Relaxed structures from a DFT study of Ta on Sc's site at the coherent twin boundary on (111) in Al3Sc (Pm-3m); a mirror twin

They can include metastable forms, forms that only their symmetry keeps from distorting, and reference structures, such as a clean host or a free molecule. Many lattices were held, and may come from another functional. Learned potentials proposed many of the starting structures, and made any amorphous part.

A periodic cell with the fault and a point defect at one site (126 Al, 41 Sc and 1 Ta atoms), relaxed in r2SCAN:
168
Lattice="8.668 -5.0045 0 0 10.0089 0 0 0 32.944" pbc="T T T"
Sc 5.779 -3.336 1.244
Al 1.442 -0.832 1.244
Al 4.336 -0.832 1.244
Al 7.222 -0.833 1.244
Al 0 1.665 1.244
Sc 2.889 1.668 1.249
Al 5.778 1.665 1.244
Al 1.447 4.172 1.244
Al 4.331 4.172 1.244
Al 7.225 4.171 1.244
Sc 0 6.673 1.244
Al 2.889 6.671 1.244
Al 7.221 -2.5 3.603
Sc 0.006 0.003 3.619
Al 2.889 0.006 3.611
Sc 5.773 0.003 3.619
Al 8.665 0.001 3.603
Al 1.45 2.499 3.611
Al 4.329 2.499 3.611
Al 7.226 2.505 3.603
Sc 2.889 4.998 3.619
Al 5.782 5.005 3.603
Al 1.445 7.504 3.603
Al 4.333 7.504 3.603
Al 7.231 -4.171 5.959
Al 5.775 -1.661 5.959
Sc 8.659 -1.663 5.971
Al 1.458 0.842 5.974
Al 4.321 0.842 5.974
Al 7.216 0.834 5.959
Al 2.889 3.321 5.974
Sc 5.788 3.342 5.971
Al 1.449 5.832 5.959
Al 4.33 5.832 5.959
Al 0.003 8.347 5.959
Sc 2.889 8.33 5.971
Sc 5.779 -3.336 8.291
Al 1.392 -0.773 8.291
Al 4.387 -0.773 8.291
Al 7.136 -0.783 8.291
Al 0.026 1.592 8.291
Al 5.752 1.592 8.291
Ta 2.889 1.668 8.291
Al 1.524 4.186 8.291
Al 4.255 4.186 8.291
Al 7.311 4.221 8.291
Al 2.889 6.571 8.291
Sc 0 6.673 8.291
Al 7.231 -4.171 10.623
Al 5.775 -1.661 10.623
Sc 8.659 -1.663 10.611
Al 1.458 0.842 10.608
Al 4.321 0.842 10.608
Al 7.216 0.834 10.623
Al 2.889 3.321 10.608
Sc 5.788 3.342 10.611
Al 1.449 5.832 10.623
Al 4.33 5.832 10.623
Al 0.003 8.347 10.623
Sc 2.889 8.33 10.611
Al 7.221 -2.5 12.979
Sc 0.006 0.003 12.963
Al 2.889 0.006 12.971
Sc 5.773 0.003 12.963
Al 8.665 0.001 12.979
Al 1.45 2.499 12.971
Al 4.329 2.499 12.971
Al 7.226 2.505 12.979
Sc 2.889 4.998 12.963
Al 5.782 5.005 12.979
Al 1.445 7.504 12.979
Al 4.333 7.504 12.979
Sc 5.779 -3.336 15.338
Al 1.442 -0.832 15.338
Al 4.336 -0.832 15.338
Al 7.222 -0.833 15.338
Al 0 1.665 15.338
Sc 2.889 1.668 15.333
Al 5.778 1.665 15.338
Al 1.447 4.172 15.338
Al 4.331 4.172 15.338
Al 7.225 4.171 15.338
Sc 0 6.673 15.338
Al 2.889 6.671 15.338
Al 7.224 -4.171 17.7
Sc 2.889 -1.668 17.697
Al 5.779 -1.667 17.7
Al 1.443 0.833 17.699
Al 4.336 0.833 17.699
Al 7.222 0.833 17.7
Sc 0 3.336 17.697
Al 2.889 3.338 17.699
Sc 5.778 3.336 17.697
Al 1.446 5.838 17.7
Al 4.333 5.838 17.7
Al 0 8.342 17.7
Al 4.332 -2.501 20.063
Al 7.225 -2.501 20.063
Sc 0 0 20.069
Al 2.889 -0.002 20.062
Sc 5.779 0 20.069
Al 1.443 2.503 20.062
Al 4.336 2.503 20.062
Al 7.221 2.504 20.063
Al 0 5.002 20.063
Sc 2.889 5.005 20.069
Al 5.779 5.002 20.063
Al 1.447 7.508 20.063
Sc 5.779 -3.336 22.434
Al 1.446 -0.835 22.416
Al 4.333 -0.835 22.416
Al 7.225 -0.835 22.416
Al 0 1.67 22.416
Sc 2.889 1.668 22.435
Al 5.779 1.67 22.416
Al 1.443 4.169 22.416
Al 4.335 4.169 22.416
Al 7.222 4.169 22.416
Sc 0 6.673 22.434
Al 2.889 6.675 22.416
Al 7.297 -4.213 24.763
Sc 2.889 -1.668 24.763
Al 5.779 -1.583 24.763
Al 1.369 0.791 24.763
Al 4.409 0.791 24.763
Al 7.149 0.791 24.763
Sc 0 3.336 24.763
Sc 5.778 3.336 24.763
Al 2.889 3.423 24.763
Al 1.519 5.796 24.763
Al 4.26 5.796 24.763
Al 0 8.426 24.763
Sc 5.779 -3.336 27.092
Al 1.446 -0.835 27.109
Al 4.333 -0.835 27.109
Al 7.225 -0.835 27.11
Al 0 1.67 27.109
Sc 2.889 1.668 27.091
Al 5.779 1.67 27.109
Al 1.443 4.169 27.109
Al 4.335 4.169 27.109
Al 7.222 4.169 27.11
Sc 0 6.673 27.092
Al 2.889 6.675 27.11
Al 4.332 -2.501 29.463
Al 7.225 -2.501 29.463
Sc 0 0 29.456
Al 2.889 -0.002 29.464
Sc 5.779 0 29.456
Al 1.443 2.503 29.464
Al 4.336 2.503 29.464
Al 7.221 2.504 29.463
Al 0 5.002 29.463
Sc 2.889 5.005 29.456
Al 5.779 5.002 29.463
Al 1.447 7.508 29.463
Al 7.224 -4.171 31.825
Sc 2.889 -1.668 31.829
Al 5.779 -1.667 31.825
Al 1.443 0.833 31.827
Al 4.336 0.833 31.827
Al 7.222 0.833 31.825
Sc 0 3.336 31.829
Al 2.889 3.338 31.827
Sc 5.778 3.336 31.829
Al 1.446 5.838 31.825
Al 4.333 5.838 31.825
Al 0 8.342 31.825

A periodic cell with the fault and a point defect at one site (126 Al, 41 Sc and 1 Ta atoms), relaxed in r2SCAN:
168
Lattice="8.668 -5.0045 0 0 10.0089 0 0 0 32.944" pbc="T T T"
Al 1.444 -0.831 1.243
Al 4.336 -0.835 1.243
Al 7.221 -0.835 1.243
Al 0.002 1.667 1.243
Sc 2.893 1.67 1.247
Al 5.779 1.675 1.245
Sc 8.664 1.67 1.247
Al 1.445 4.173 1.243
Al 4.34 4.167 1.245
Al 7.217 4.167 1.245
Al 2.887 6.671 1.243
Sc 5.779 6.668 1.247
Al 4.34 -2.507 3.609
Al 7.217 -2.507 3.609
Sc 0.004 0.003 3.603
Al 2.89 0.008 3.609
Sc 5.779 -0.005 3.603
Al 1.452 2.499 3.609
Al 4.345 2.508 3.613
Al 7.213 2.508 3.613
Al -0.001 5.012 3.609
Sc 2.885 5.007 3.603
Al 5.779 4.992 3.613
Al 1.438 7.503 3.609
Al 5.779 -1.666 5.943
Al 1.443 0.833 5.943
Al 4.348 0.861 5.941
Al 7.209 0.861 5.941
Al 2.92 3.336 5.941
Ta 5.779 3.336 5.896
Al 8.638 3.336 5.941
Al 1.447 5.837 5.943
Al 4.35 5.813 5.941
Al 7.207 5.813 5.941
Sc 2.889 -1.668 5.973
Sc 0 3.336 5.973
Al 8.652 -3.444 8.274
Sc 5.779 -3.316 8.283
Al 4.419 -0.766 8.274
Al 7.138 -0.766 8.274
Sc 2.872 1.658 8.283
Al 5.779 1.654 8.256
Al 1.546 4.21 8.274
Al 4.322 4.177 8.256
Al 7.235 4.177 8.256
Al 2.905 6.565 8.274
Sc 0.017 6.663 8.283
Al 1.343 9.215 8.274
Sc 2.889 -1.668 10.591
Al 5.779 -1.66 10.628
Al 1.438 0.83 10.628
Al 4.328 0.841 10.629
Al 7.23 0.841 10.629
Sc 0 3.336 10.591
Al 2.892 3.328 10.629
Al 8.665 3.328 10.629
Al 1.451 5.835 10.628
Al 4.343 5.841 10.629
Al 7.214 5.841 10.629
Sc 5.779 3.336 10.651
Al 4.333 -2.501 12.978
Al 7.224 -2.501 12.978
Al 2.888 -0.001 12.978
Sc 5.779 0.005 12.971
Al 1.443 2.502 12.978
Al 4.331 2.501 12.992
Al 7.226 2.501 12.992
Al 0.001 5.003 12.978
Sc 2.894 5.002 12.971
Al 5.779 5.008 12.992
Sc 8.664 5.002 12.971
Al 1.446 7.506 12.978
Sc 5.779 -3.334 15.347
Al 1.443 -0.834 15.341
Al 4.335 -0.833 15.341
Al 7.222 -0.833 15.341
Al 0 1.667 15.341
Sc 2.887 1.667 15.347
Al 5.779 1.667 15.345
Al 1.446 4.171 15.341
Al 4.333 4.171 15.345
Al 7.224 4.171 15.345
Sc 0.002 6.672 15.347
Al 2.89 6.671 15.341
Al 7.223 -4.171 17.706
Sc 2.889 -1.668 17.701
Al 5.779 -1.666 17.704
Al 1.443 0.833 17.704
Al 4.334 0.834 17.706
Al 7.223 0.834 17.706
Sc 0 3.336 17.701
Al 2.89 3.337 17.706
Sc 5.779 3.336 17.706
Al 1.447 5.837 17.704
Al 4.334 5.838 17.706
Al 0 8.341 17.706
Al 4.332 -2.501 20.067
Al 7.225 -2.501 20.067
Sc 0 0 20.074
Al 2.889 -0.002 20.067
Sc 5.779 0 20.074
Al 1.443 2.503 20.067
Al 4.335 2.503 20.068
Al 7.222 2.503 20.068
Al 0 5.003 20.067
Sc 2.889 5.004 20.074
Al 5.779 5.003 20.068
Al 1.447 7.507 20.067
Sc 5.779 -3.336 22.438
Al 1.446 -0.835 22.42
Al 4.332 -0.835 22.42
Al 7.225 -0.835 22.42
Al 0 1.67 22.42
Sc 2.889 1.668 22.438
Al 5.779 1.669 22.421
Al 1.443 4.169 22.42
Al 4.335 4.17 22.421
Al 7.223 4.17 22.421
Sc 0 6.672 22.438
Al 2.889 6.675 22.42
Al 7.298 -4.213 24.766
Sc 2.889 -1.668 24.766
Al 5.779 -1.582 24.766
Al 1.37 0.791 24.766
Al 4.408 0.791 24.766
Al 7.149 0.791 24.766
Sc 0 3.336 24.766
Sc 5.779 3.336 24.766
Al 2.889 3.422 24.766
Al 1.519 5.795 24.766
Al 4.259 5.796 24.766
Al 0 8.427 24.766
Sc 5.779 -3.336 27.093
Al 1.446 -0.834 27.112
Al 4.333 -0.835 27.112
Al 7.224 -0.835 27.112
Al 0 1.67 27.112
Sc 2.889 1.668 27.093
Al 5.779 1.67 27.112
Al 1.443 4.17 27.112
Al 4.335 4.17 27.112
Al 7.222 4.17 27.112
Sc 0 6.673 27.093
Al 2.889 6.674 27.112
Al 4.333 -2.501 29.465
Al 7.225 -2.501 29.465
Sc -0.001 0 29.457
Al 2.889 -0.002 29.465
Sc 5.779 0.001 29.457
Al 1.443 2.503 29.465
Al 4.334 2.502 29.465
Al 7.224 2.502 29.465
Al 0 5.003 29.465
Sc 2.89 5.004 29.457
Al 5.779 5.005 29.465
Al 1.446 7.507 29.465
Al 7.222 -4.17 31.825
Sc 2.889 -1.668 31.832
Al 5.779 -1.667 31.826
Al 1.443 0.833 31.826
Al 4.333 0.835 31.825
Al 7.224 0.835 31.825
Sc 0 3.336 31.832
Al 2.89 3.335 31.825
Sc 5.779 3.336 31.83
Al 1.446 5.838 31.826
Al 4.335 5.838 31.825
Al -0.001 8.34 31.825

A periodic cell with the fault and a point defect at one site (126 Al, 41 Sc and 1 Ta atoms), relaxed in r2SCAN:
168
Lattice="8.668 -5.0045 0 0 10.0089 0 0 0 32.944" pbc="T T T"
Sc 5.773 -3.333 1.24
Sc 2.895 1.671 1.24
Sc 0 6.666 1.24
Al 1.431 -0.826 1.273
Al 4.328 -0.838 1.251
Al 7.229 -0.838 1.251
Al 0 1.653 1.273
Al 5.779 1.675 1.251
Al 1.439 4.167 1.251
Al 4.34 4.167 1.251
Al 7.237 4.178 1.273
Al 2.889 6.68 1.251
Al 4.335 -2.503 3.595
Al 7.235 -2.523 3.595
Ta 0 0 3.612
Al 2.865 0 3.595
Sc 5.779 0 3.602
Al 1.433 2.481 3.595
Al 4.333 2.502 3.595
Al 7.236 2.523 3.595
Al 0 5.005 3.595
Sc 2.889 5.004 3.602
Al 5.803 5.005 3.595
Al 1.432 7.528 3.595
Al 7.228 -4.173 5.915
Al 5.778 -1.676 5.932
Al 1.44 0.832 5.915
Al 4.328 0.839 5.932
Al 7.23 0.837 5.932
Al 2.89 3.329 5.932
Al 1.438 5.842 5.932
Al 4.34 5.843 5.932
Al 0 8.346 5.915
Sc 2.895 -1.671 5.958
Sc 0 3.343 5.958
Sc 5.773 3.333 5.958
Sc 5.784 -3.339 8.274
Al 1.369 -0.79 8.274
Al 4.411 -0.792 8.279
Al 7.149 -0.788 8.279
Al 0 1.58 8.274
Al 5.776 1.581 8.279
Sc 2.884 1.665 8.274
Al 1.519 4.216 8.279
Al 4.257 4.212 8.279
Al 7.299 4.214 8.274
Al 2.892 6.585 8.279
Sc 0 6.679 8.274
Al 7.219 -4.168 10.624
Sc 2.889 -1.668 10.607
Al 5.779 -1.672 10.625
Al 1.449 0.836 10.624
Al 4.33 0.835 10.625
Al 7.226 0.837 10.625
Sc 0 3.336 10.607
Al 2.889 3.333 10.625
Sc 5.779 3.336 10.607
Al 1.442 5.841 10.625
Al 4.338 5.84 10.625
Al 0 8.336 10.624
Al 4.335 -2.503 12.98
Al 7.222 -2.503 12.979
Sc 0 0 12.967
Al 2.889 0.002 12.979
Sc 5.779 0 12.97
Al 1.446 2.501 12.979
Al 4.333 2.502 12.98
Al 7.225 2.502 12.979
Al 0 5.006 12.98
Sc 2.889 5.004 12.97
Al 5.779 5.006 12.979
Al 1.443 7.506 12.979
Sc 5.778 -3.336 15.345
Al 1.443 -0.833 15.341
Al 4.335 -0.834 15.341
Al 7.223 -0.834 15.341
Al 0 1.666 15.341
Sc 2.89 1.668 15.345
Al 5.779 1.667 15.341
Al 1.445 4.171 15.341
Al 4.333 4.171 15.341
Al 7.225 4.171 15.341
Sc 0 6.672 15.345
Al 2.889 6.672 15.341
Al 7.225 -4.171 17.704
Sc 2.889 -1.668 17.701
Al 5.779 -1.667 17.704
Al 1.443 0.833 17.704
Al 4.335 0.833 17.704
Al 7.222 0.833 17.704
Sc 0 3.336 17.701
Al 2.889 3.338 17.704
Sc 5.779 3.336 17.701
Al 1.446 5.838 17.704
Al 4.333 5.838 17.704
Al 0 8.343 17.704
Al 4.332 -2.501 20.067
Al 7.225 -2.501 20.067
Sc 0 0 20.075
Al 2.889 -0.002 20.067
Sc 5.779 0 20.074
Al 1.443 2.503 20.067
Al 4.336 2.503 20.067
Al 7.221 2.503 20.067
Al 0 5.002 20.067
Sc 2.889 5.004 20.074
Al 5.779 5.002 20.067
Al 1.447 7.508 20.067
Sc 5.779 -3.336 22.438
Al 1.447 -0.835 22.421
Al 4.332 -0.835 22.42
Al 7.225 -0.835 22.42
Al 0 1.67 22.421
Sc 2.889 1.668 22.438
Al 5.778 1.67 22.42
Al 1.443 4.17 22.42
Al 4.336 4.169 22.42
Al 7.221 4.169 22.421
Sc 0 6.673 22.438
Al 2.89 6.675 22.42
Al 7.297 -4.213 24.768
Sc 2.889 -1.668 24.767
Al 5.778 -1.583 24.767
Al 1.371 0.791 24.768
Al 4.408 0.792 24.767
Al 7.15 0.791 24.767
Sc 0 3.336 24.767
Sc 5.779 3.337 24.767
Al 2.89 3.422 24.767
Al 1.518 5.795 24.767
Al 4.26 5.796 24.767
Al 0 8.426 24.768
Sc 5.779 -3.336 27.096
Al 1.448 -0.836 27.116
Al 4.332 -0.835 27.114
Al 7.225 -0.835 27.114
Al 0 1.672 27.116
Sc 2.889 1.668 27.096
Al 5.778 1.67 27.114
Al 1.443 4.17 27.114
Al 4.336 4.169 27.114
Al 7.22 4.169 27.116
Sc 0 6.673 27.096
Al 2.89 6.675 27.114
Al 4.332 -2.501 29.467
Al 7.226 -2.501 29.468
Sc 0 0 29.468
Al 2.889 -0.003 29.468
Sc 5.779 0 29.462
Al 1.442 2.504 29.468
Al 4.336 2.503 29.467
Al 7.221 2.504 29.468
Al 0 5.002 29.467
Sc 2.889 5.004 29.462
Al 5.779 5.001 29.468
Al 1.447 7.508 29.468
Al 7.229 -4.174 31.837
Sc 2.883 -1.665 31.84
Al 5.776 -1.667 31.83
Al 1.439 0.831 31.837
Al 4.336 0.835 31.83
Al 7.223 0.831 31.83
Sc 0 3.329 31.84
Al 2.892 3.338 31.83
Sc 5.785 3.34 31.84
Al 1.445 5.836 31.83
Al 4.332 5.84 31.83
Al 0 8.348 31.837

A periodic cell with the fault and a point defect at one site (126 Al, 41 Sc and 1 Ta atoms), relaxed in r2SCAN:
168
Lattice="8.668 -5.0045 0 0 10.0089 0 0 0 32.944" pbc="T T T"
Sc 5.779 -3.336 1.231
Al 1.456 -0.812 1.234
Al 4.323 -0.812 1.234
Al 7.222 -0.833 1.234
Al 0.025 1.667 1.234
Ta 2.889 1.668 1.232
Al 5.754 1.667 1.234
Al 1.459 4.149 1.234
Al 4.32 4.149 1.234
Al 7.225 4.171 1.234
Sc 0 6.673 1.231
Al 2.889 6.671 1.234
Al 4.328 -2.498 3.578
Al 7.229 -2.499 3.578
Al 2.889 0.016 3.559
Sc 5.785 -0.003 3.595
Al 1.459 2.494 3.559
Al 4.32 2.494 3.559
Al 7.217 2.505 3.578
Al 0 4.998 3.578
Sc 2.889 5.011 3.595
Al 5.778 4.998 3.578
Sc 8.662 5.001 3.595
Al 1.45 7.51 3.578
Sc 2.889 -1.662 5.946
Al 5.781 -1.669 5.936
Al 1.451 0.838 5.928
Al 4.327 0.838 5.928
Al 7.225 0.833 5.936
Sc 0.005 3.333 5.946
Al 2.889 3.328 5.928
Sc 5.773 3.333 5.946
Al 8.666 3.335 5.936
Al 1.444 5.841 5.936
Al 4.334 5.841 5.936
Al 7.221 5.838 5.936
Sc 5.779 -3.336 8.281
Al 1.372 -0.792 8.281
Al 4.407 -0.792 8.281
Al 7.15 -0.791 8.282
Al 0 1.584 8.281
Al 5.778 1.584 8.281
Sc 2.889 1.668 8.275
Al 1.518 4.212 8.281
Al 4.261 4.212 8.281
Al 7.297 4.213 8.282
Al 2.889 6.587 8.282
Sc 0 6.673 8.281
Al 7.222 -4.169 10.629
Sc 2.889 -1.668 10.612
Al 5.778 -1.67 10.629
Al 1.446 0.835 10.629
Al 4.332 0.835 10.629
Al 7.224 0.835 10.629
Sc 0 3.336 10.612
Al 2.889 3.334 10.629
Sc 5.779 3.336 10.612
Al 1.443 5.839 10.629
Al 4.336 5.839 10.629
Al 0 8.339 10.629
Al 4.335 -2.503 12.983
Al 7.222 -2.503 12.983
Sc 0 0 12.976
Al 2.889 0.003 12.982
Sc 5.778 0 12.976
Al 1.447 2.501 12.982
Al 4.332 2.501 12.982
Al 7.225 2.501 12.983
Al 0 5.006 12.983
Sc 2.889 5.004 12.976
Al 5.779 5.006 12.983
Al 1.443 7.506 12.983
Sc 5.779 -3.336 15.348
Al 1.444 -0.833 15.345
Al 4.335 -0.833 15.345
Al 7.222 -0.834 15.345
Al 0 1.667 15.345
Sc 2.889 1.668 15.348
Al 5.779 1.667 15.345
Al 1.446 4.171 15.345
Al 4.333 4.171 15.345
Al 7.224 4.171 15.345
Sc 0 6.673 15.348
Al 2.889 6.672 15.345
Al 7.224 -4.171 17.708
Sc 2.889 -1.668 17.705
Al 5.779 -1.667 17.708
Al 1.444 0.833 17.708
Al 4.335 0.833 17.708
Al 7.222 0.833 17.708
Sc 0 3.336 17.705
Al 2.889 3.338 17.708
Sc 5.779 3.336 17.705
Al 1.446 5.838 17.708
Al 4.333 5.838 17.708
Al 0 8.342 17.708
Al 4.332 -2.502 20.07
Al 7.225 -2.501 20.07
Sc 0 0 20.078
Al 2.889 -0.002 20.07
Sc 5.778 0 20.078
Al 1.443 2.503 20.07
Al 4.336 2.503 20.07
Al 7.222 2.504 20.07
Al 0 5.003 20.07
Sc 2.889 5.004 20.078
Al 5.779 5.003 20.07
Al 1.447 7.507 20.07
Sc 5.779 -3.336 22.442
Al 1.447 -0.835 22.423
Al 4.332 -0.835 22.423
Al 7.225 -0.835 22.423
Al 0 1.67 22.423
Sc 2.889 1.668 22.437
Al 5.778 1.67 22.423
Al 1.443 4.169 22.423
Al 4.336 4.169 22.423
Al 7.222 4.17 22.423
Sc 0 6.673 22.442
Al 2.889 6.674 22.423
Al 7.299 -4.213 24.77
Sc 2.889 -1.669 24.769
Al 5.778 -1.582 24.77
Al 1.373 0.793 24.771
Al 4.405 0.793 24.771
Al 7.148 0.792 24.77
Sc -0.001 3.337 24.769
Sc 5.779 3.337 24.769
Al 2.889 3.419 24.771
Al 1.519 5.795 24.77
Al 4.26 5.795 24.77
Al 0.001 8.427 24.77
Sc 5.779 -3.336 27.1
Al 1.446 -0.834 27.116
Al 4.333 -0.834 27.116
Al 7.225 -0.835 27.116
Al 0.001 1.669 27.116
Sc 2.889 1.668 27.109
Al 5.778 1.669 27.116
Al 1.444 4.169 27.116
Al 4.334 4.169 27.116
Al 7.222 4.169 27.116
Sc 0 6.673 27.1
Al 2.889 6.674 27.116
Al 7.224 -2.499 29.47
Sc 0.005 0.003 29.467
Al 2.889 0.005 29.476
Sc 5.774 0.003 29.467
Al 8.666 -0.002 29.47
Al 1.449 2.5 29.476
Al 4.33 2.5 29.476
Al 7.222 2.505 29.47
Sc 2.889 4.999 29.467
Al 5.781 5.002 29.47
Al 1.448 7.506 29.47
Al 4.331 7.506 29.47
Al 7.233 -4.176 31.834
Al 5.779 -1.657 31.834
Sc 8.663 -1.665 31.828
Al 7.214 0.829 31.834
Sc 5.784 3.339 31.828
Al 1.454 5.833 31.834
Al 4.325 5.833 31.834
Sc 2.889 8.335 31.828
Al 0 8.351 31.834
Al 1.456 0.84 31.851
Al 4.323 0.84 31.851
Al 2.889 3.324 31.851
